Relaxed structures: P63/mmc Be(0001) on Fm-3m Ac(111)

3 cells of Be(0001) on 1 of Ac(111), with [01-10] along [10-1]; the film is strained by +2.1% and +2.1% in the plane and +0.0% along its normal. The learned potential PET-MAD placed the film on the substrate, for up to three pairs of terminations. DFT then relaxed up to 6 Å on each side of the interface, with the rest of the substrate held and the rest of the film rigid, and the same atoms of each slab alone.

The interface (Ac4Be18), relaxed in r2SCAN+rVV10:
22
Lattice="4.0002 0 0 -2.0001 3.4643 0 0 0 34.56" pbc="T T F"
Ac 3.968 0.014 6.747
Ac 1.985 1.153 9.84
Ac -0.027 2.448 12.998
Ac 1.983 2.438 16.201
Be 1.997 0.151 18.843
Be 0.002 1.306 18.843
Be 2.001 2.463 19.064
Be 0.679 0.176 20.744
Be 2.679 1.282 20.744
Be 0.638 2.46 20.743
Be 1.997 0.151 22.535
Be -0.001 1.305 22.535
Be 1.999 2.461 22.531
Be 0.668 0.156 24.328
Be 2.668 1.311 24.328
Be 0.668 2.465 24.328
Be 2.001 0.156 26.111
Be 0.001 1.31 26.111
Be 2.001 2.465 26.111
Be 0.668 0.153 27.931
Be 2.669 1.308 27.931
Be 0.669 2.463 27.931

The strained slab of P63/mmc Be(0001) alone (Be18), relaxed in r2SCAN+rVV10:
18
Lattice="4.0002 0 0 -2.0001 3.4643 0 0 0 22.4" pbc="T T F"
Be 2.004 0.169 6.686
Be 0.004 1.324 6.686
Be 2.004 2.478 6.686
Be 0.67 0.17 8.501
Be 2.67 1.324 8.501
Be 0.67 2.479 8.501
Be 1.997 0.162 10.295
Be -0.003 1.316 10.295
Be 1.997 2.471 10.295
Be 0.667 0.168 12.089
Be 2.667 1.323 12.089
Be 0.667 2.478 12.089
Be 2 0.168 13.872
Be 0 1.323 13.872
Be 2 2.477 13.872
Be 0.667 0.165 15.692
Be 2.667 1.32 15.692
Be 0.667 2.475 15.692
